Relaxed crystal structures

MgBe2H6 (C2), relaxed in r2SCAN:
{"group": "C2", "cell": {"a": 8.437, "b": 4.079, "c": 4.904, "beta": 91.62}, "sites": [["Mg", "2a", 0, 0.464, 0], ["Be", "4c", 0.264, 0.2776, 0.3522], ["H", "4c", 0.1428, 0.1856, 0.1617], ["H", "4c", 0.417, 0.222, 0.2566], ["H", "4c", 0.2575, 0.63, 0.3846]]}

MgBe2H6 (I-42d), relaxed in r2SCAN:
{"group": "I-42d", "cell": {"a": 4.248, "c": 20.586}, "sites": [["Mg", "4a", 0, 0, 0], ["Be", "8c", 0, 0, 0.3419], ["H", "8d", 0.6741, 0.25, 0.125], ["H", "16e", 0.2875, 0.1721, 0.0526]]}
